Relaxed structures from a DFT study of these cases:
- tricarbonyl(trimethylenemethane)ruthenium adsorbed on a full inhibitor layer of butylphosphonic acid (bound by BuPO3H2 → PC4H10O3* + ½ H2; 5.4 per nm²) on bare W(110)
- the reaction Ru(tmm)(CO)3 → C7H5O3Ru* + H* (by C-H scission; Ru(tmm)(CO)3 = tricarbonyl(trimethylenemethane)ruthenium) at a full inhibitor layer of butylphosphonic acid (bound by BuPO3H2 → PC4H10O3* + ½ H2; 5.4 per nm²) on bare W(110)
- the reaction [C4H11O3P]* + Ru(tmm)(CO)3 → [C4H11O3P]Ru(tmm)(CO)2* + CO (Ru(tmm)(CO)3 = tricarbonyl(trimethylenemethane)ruthenium) at a full inhibitor layer of butylphosphonic acid (bound by BuPO3H2 → PC4H10O3* + ½ H2; 5.4 per nm²) on bare W(110)
- the reaction Ru(tmm)(CO)3 → Ru(tmm)(CO)2* + CO* (Ru(tmm)(CO)3 = tricarbonyl(trimethylenemethane)ruthenium) at a full inhibitor layer of butylphosphonic acid (bound by BuPO3H2 → PC4H10O3* + ½ H2; 5.4 per nm²) on bare W(110)
- tricarbonyl(trimethylenemethane)ruthenium adsorbed on a full inhibitor layer of butylphosphonic acid (bound by BuPO3H2 → PC4H10O3* + ½ H2; 5.4 per nm²), less one molecule per cell, on bare W(110)
- the reaction Ru(tmm)(CO)3 → C7H5O3Ru* + H* (by C-H scission; Ru(tmm)(CO)3 = tricarbonyl(trimethylenemethane)ruthenium) at a full inhibitor layer of butylphosphonic acid (bound by BuPO3H2 → PC4H10O3* + ½ H2; 5.4 per nm²), less one molecule per cell, on bare W(110)
- the reaction [C4H11O3P]* + Ru(tmm)(CO)3 → [C4H11O3P]Ru(tmm)(CO)2* + CO (Ru(tmm)(CO)3 = tricarbonyl(trimethylenemethane)ruthenium) at a full inhibitor layer of butylphosphonic acid (bound by BuPO3H2 → PC4H10O3* + ½ H2; 5.4 per nm²), less one molecule per cell, on bare W(110)

They can include metastable forms and reference structures, such as a clean host or a free molecule. Learned potentials proposed many of the starting structures, and made any amorphous part.

A slab (C35H76O24P7RuW84), relaxed in r2SCAN+rVV10 with the first 42 atoms held:
227
Lattice="12.9382 0 0 -5.9863 11.47 0 0 0 32.5" pbc="T T F"
W 3.862 0.273 6
W 11.586 0.819 6
W 6.373 1.365 6
W 1.159 1.912 6
W 8.883 2.458 6
W 3.669 3.004 6
W -1.545 3.55 6
W 6.179 4.096 6
W 0.965 4.643 6
W 8.69 5.189 6
W 3.476 5.735 6
W -1.738 6.281 6
W 5.986 6.827 6
W 0.772 7.374 6
W 8.497 7.92 6
W 3.283 8.466 6
W -1.931 9.012 6
W 5.793 9.558 6
W 0.579 10.104 6
W -4.635 10.651 6
W 3.09 11.197 6
W 0 0 8.235
W 7.724 0.546 8.235
W 2.51 1.092 8.235
W 10.235 1.639 8.235
W 5.021 2.185 8.235
W -0.193 2.731 8.235
W 7.531 3.277 8.235
W 2.317 3.823 8.235
W 10.042 4.37 8.235
W 4.828 4.916 8.235
W -0.386 5.462 8.235
W 7.338 6.008 8.235
W 2.124 6.554 8.235
W -3.09 7.101 8.235
W 4.635 7.647 8.235
W -0.579 8.193 8.235
W 7.145 8.739 8.235
W 1.931 9.285 8.235
W -3.283 9.832 8.235
W 4.441 10.378 8.235
W -0.772 10.924 8.235
W 8.484 7.911 10.434
W -1.932 9.016 10.432
W 0.57 10.095 10.444
W 3.862 0.276 10.452
W 11.59 0.832 10.527
W 6.382 1.366 10.468
W 1.161 1.892 10.471
W 8.908 2.482 10.485
W 3.673 3.008 10.46
W -1.552 3.52 10.518
W 6.19 4.103 10.467
W 0.97 4.627 10.486
W 8.684 5.185 10.471
W 3.486 5.747 10.459
W -1.724 6.268 10.456
W 5.973 6.83 10.464
W 0.787 7.393 10.455
W 3.276 8.469 10.468
W 5.777 9.558 10.478
W -4.651 10.652 10.458
W 3.085 11.211 10.486
W 7.665 0.552 12.588
W 5.001 2.189 12.621
W 2.411 3.837 12.619
W -0.37 5.467 12.561
W 7.357 6 12.65
W -3.075 7.168 12.586
W 7.13 8.686 12.646
W -3.297 9.822 12.559
W -0.769 10.921 12.633
W 2.538 1.031 12.661
W 7.512 3.283 12.709
W 9.942 4.451 12.73
W 4.864 4.943 12.689
W 2.075 6.557 12.657
W 4.609 7.664 12.722
W -0.598 8.159 12.661
W 1.886 9.327 12.701
W 4.349 10.373 12.666
W 6.974 11.409 12.721
W -0.016 2.602 12.787
W 10.215 1.699 12.877
O -1.045 4.16 14.067
C 11.128 2.994 14.191
C 9.913 0.423 14.479
O 1.72 6.698 14.727
O -3.131 7.368 14.714
O 7.308 8.623 14.721
O 2.764 0.774 14.829
O 4.883 2.289 14.751
O 7.205 3.262 14.802
O 5.009 5.032 14.768
O 7.532 6.098 14.771
O 4.519 7.477 14.772
O -0.477 7.989 14.766
O 1.728 9.22 14.774
O 3.851 10.667 14.781
O -0.947 10.892 14.768
O 6.86 11.06 14.759
O 0.59 2.352 14.929
O 2.701 3.705 14.924
O 9.744 4.971 14.904
O -3.205 9.803 14.867
H 3.547 3.143 15.004
H -2.998 8.805 15.016
P 0.984 7.972 15.246
P 8.932 6.263 15.309
P -2.371 11.085 15.301
H 6.217 0.234 15.387
H 9.601 4.046 15.418
H -0.142 4.676 15.437
P 6.205 2.39 15.535
P 4.685 6.237 15.649
P 6.841 9.777 15.585
O 6.823 0.954 15.737
P 1.406 3.288 15.746
H 4.681 9.777 15.698
H 2.597 6.103 15.803
Ru 10.324 2.047 15.893
O 0.625 4.614 16.057
O 5.452 9.432 16.229
C 8.938 3.083 16.494
O 3.362 5.968 16.452
H -0.066 1.174 16.611
H 6.449 7.314 16.767
H 5.688 11.272 16.836
C 11.895 0.842 16.883
H 6.554 5.588 16.881
C 5.868 6.425 16.994
C 1.057 7.858 17.045
H -4.203 9.381 16.976
H -4.791 11.022 17.014
H 4.584 2.875 17.112
C 9.064 6.465 17.079
C -5.103 9.981 17.078
C -2.16 11.236 17.084
H 4.571 0.565 17.16
H 2.807 2.122 17.245
C 5.674 2.948 17.179
H -2.012 5.378 17.166
H -1.815 7.111 17.228
H 3.035 8.708 17.216
O 8.314 3.657 17.318
H 5.883 4.009 17.262
H 1.304 6.822 17.285
H 8.683 7.462 17.313
C 1.898 2.708 17.367
H 0.056 8.02 17.442
H -0.831 9.58 17.361
H 2.913 0.153 17.529
H 1.747 9.844 17.545
H -0.745 3.367 17.615
H 8.415 5.751 17.573
C -2.443 6.29 17.586
H 1.117 2 17.661
C 2.06 8.805 17.704
H 3.658 11.377 17.682
C 9.747 0.973 17.843
C 11.05 1.538 17.777
C 11.203 2.955 17.751
C -1.665 10.04 17.889
H -2.451 9.281 17.959
H 6.215 1.155 18.284
H 10.524 3.563 18.334
H 1.399 4.621 18.271
H 8.968 1.45 18.422
C 6.146 2.233 18.446
C 5.305 6.487 18.414
C 7.177 9.744 18.437
H 6.134 10.057 18.416
C 2.048 3.765 18.47
H 3.068 4.155 18.47
H 4.476 5.784 18.528
H 4.879 7.48 18.59
H 7.151 2.563 18.695
H 7.17 8.675 18.667
C -2.428 6.209 19.108
C 2.2 8.507 19.193
H 0.882 0.108 19.316
H 6.735 5.158 19.324
H -0.29 6.569 19.308
H 2.556 7.476 19.311
C -1.233 10.474 19.297
H -0.196 10.819 19.252
H 4.245 2.079 19.445
H -0.75 4.876 19.399
H 9.794 5.442 19.425
H 7.223 6.832 19.363
C 6.355 6.176 19.478
H -2.8 7.153 19.522
H 4.127 9.467 19.461
H -3.981 10.248 19.55
C -5.046 10.506 19.545
C 5.224 2.538 19.62
H -1.827 11.344 19.597
H 5.044 3.618 19.659
C -1.055 5.885 19.681
H 1.212 8.541 19.664
H 0.629 2.926 19.84
C 1.693 3.189 19.838
C 3.133 9.468 19.915
H 2.76 10.494 19.863
H 2.234 2.25 20.002
H -0.849 8.486 20.09
C -1.363 9.404 20.369
H -2.411 9.151 20.55
H 1.499 5.121 20.8
H -1.052 5.942 20.772
C 5.796 6.321 20.886
C 7.286 10.239 20.914
H 6.224 10.498 20.92
H 5.998 1.005 20.951
C 5.79 2.077 20.955
C 2 4.164 20.965
H 3.073 4.359 21.024
H 4.946 5.652 21.042
H 3.244 9.202 20.969
H 5.442 7.341 21.058
H 6.73 2.591 21.172
H 7.37 9.181 21.181
H -0.939 9.748 21.315
H 6.545 6.091 21.646
H -5.16 10.821 21.696
H 5.1 2.282 21.776
H 1.675 3.777 21.932
